Relaxed crystal structures

FeGaO3 (Cm), relaxed in r2SCAN+U:
{"group": "Cm", "cell": {"a": 12.407, "b": 3.06, "c": 5.886, "beta": 104}, "sites": [["Fe", "2a", 0.0905, 0, 0.7946], ["Fe", "2a", 0.3397, 0, 0.6875], ["Ga", "2a", 0.91, 0, 0.2097], ["Ga", "2a", 0.6583, 0, 0.3149], ["O", "2a", 0.1609, 0, 0.1132], ["O", "2a", 0.8359, 0, 0.8969], ["O", "2a", 0.1723, 0, 0.5593], ["O", "2a", 0.825, 0, 0.4311], ["O", "2a", 0.4958, 0, 0.2583], ["O", "2a", 0.5032, 0, 0.7447]]}

Fe3GaO6 (Cm), relaxed in r2SCAN+U:
{"group": "Cm", "cell": {"a": 12.519, "b": 3.07, "c": 5.898, "beta": 103.81}, "sites": [["Fe", "2a", 0.0915, 0, 0.7938], ["Fe", "2a", 0.3428, 0, 0.686], ["Fe", "2a", 0.6581, 0, 0.3167], ["Ga", "2a", 0.9093, 0, 0.2069], ["O", "2a", 0.1603, 0, 0.1072], ["O", "2a", 0.8357, 0, 0.8968], ["O", "2a", 0.1728, 0, 0.5642], ["O", "2a", 0.8269, 0, 0.4322], ["O", "2a", 0.4939, 0, 0.2563], ["O", "2a", 0.5016, 0, 0.744]]}

Fe3InO6 (Cm), relaxed in r2SCAN+U:
{"group": "Cm", "cell": {"a": 11.361, "b": 3.071, "c": 6.638, "beta": 105.58}, "sites": [["Fe", "2a", 0.0915, 0, 0.7938], ["Fe", "2a", 0.3115, 0, 0.646], ["Fe", "2a", 0.6108, 0, 0.3156], ["In", "2a", 0.8227, 0, 0.1434], ["O", "2a", 0.1631, 0, 0.1086], ["O", "2a", 0.7505, 0, 0.8156], ["O", "2a", 0.1146, 0, 0.5082], ["O", "2a", 0.7998, 0, 0.4499], ["O", "2a", 0.446, 0, 0.1763], ["O", "2a", 0.4843, 0, 0.7596]]}

Fe3InO6 (Cm), relaxed in r2SCAN+U:
{"group": "Cm", "cell": {"a": 12.807, "b": 3.174, "c": 6.019, "beta": 103.31}, "sites": [["Fe", "2a", 0.0915, 0, 0.7938], ["Fe", "2a", 0.9134, 0, 0.2111], ["Fe", "2a", 0.3506, 0, 0.6981], ["In", "2a", 0.665, 0, 0.324], ["O", "2a", 0.1692, 0, 0.0955], ["O", "2a", 0.8501, 0, 0.8957], ["O", "2a", 0.1839, 0, 0.5847], ["O", "2a", 0.8387, 0, 0.4508], ["O", "2a", 0.493, 0, 0.256], ["O", "2a", 0.5111, 0, 0.7466]]}

Fe3GeO6 (Cm), relaxed in r2SCAN+U:
{"group": "Cm", "cell": {"a": 12.531, "b": 3.048, "c": 6.045, "beta": 103.96}, "sites": [["Fe", "2a", 0.0915, 0, 0.7938], ["Fe", "2a", 0.3407, 0, 0.6826], ["Fe", "2a", 0.6548, 0, 0.3188], ["Ge", "2a", 0.8946, 0, 0.1943], ["O", "2a", 0.1449, 0, 0.1101], ["O", "2a", 0.8231, 0, 0.9141], ["O", "2a", 0.1658, 0, 0.5542], ["O", "2a", 0.8208, 0, 0.4056], ["O", "2a", 0.477, 0, 0.2468], ["O", "2a", 0.5012, 0, 0.7397]]}

FeGaO3 (C2/m), relaxed in r2SCAN+U:
{"group": "C2/m", "cell": {"a": 12.399, "b": 3.055, "c": 11.764, "beta": 103.96}, "sites": [["Fe", "4i", 0.0954, 0, 0.8975], ["Fe", "4i", 0.3428, 0, 0.839], ["Ga", "4i", 0.0878, 0, 0.3972], ["Ga", "4i", 0.3411, 0, 0.3459], ["O", "4i", 0.1654, 0, 0.0555], ["O", "4i", 0.1608, 0, 0.5526], ["O", "4i", 0.1733, 0, 0.777], ["O", "4i", 0.1743, 0, 0.2877], ["O", "4i", 0.4965, 0, 0.1273], ["O", "4i", 0.4976, 0, 0.6295]]}

FeAlO3 (C2/m), relaxed in r2SCAN+U:
{"group": "C2/m", "cell": {"a": 12.012, "b": 2.977, "c": 11.715, "beta": 104.33}, "sites": [["Fe", "4i", 0.1087, 0, 0.9011], ["Fe", "4i", 0.3443, 0, 0.8305], ["Al", "4i", 0.0854, 0, 0.3992], ["Al", "4i", 0.3436, 0, 0.3502], ["O", "4i", 0.1758, 0, 0.0631], ["O", "4i", 0.1536, 0, 0.5499], ["O", "4i", 0.1705, 0, 0.7664], ["O", "4i", 0.1758, 0, 0.2981], ["O", "4i", 0.4907, 0, 0.124], ["O", "4i", 0.4956, 0, 0.6289]]}
